Relaxed surfaces of Sr2SiAl (R3m)

Miller indices refer to the conventional cell with roughly a = 4.3 Å, c = 25.0 Å. A slab's termination, or an adsorbate's site, needn't be the most stable one. Unless it was free, the lattice is the bulk crystal's, which may come from another functional.

A (0001) slab (2 Al, 2 Si and 4 Sr atoms, net moment 0.3 μB), relaxed in r2SCAN+rVV10 with the first 2 atoms held:
8
Lattice="4.2359 0 0 -2.1179 3.6684 0 0 0 28.5898" pbc="T T F"
Sr 0 0 12.473
Sr 0 2.446 16.117
Sr 0 0 7.727
Si 2.118 1.223 9.883
Al 0 2.446 10.235
Si 0 0 18.25
Al 2.118 1.223 18.675
Sr 0 2.446 20.835
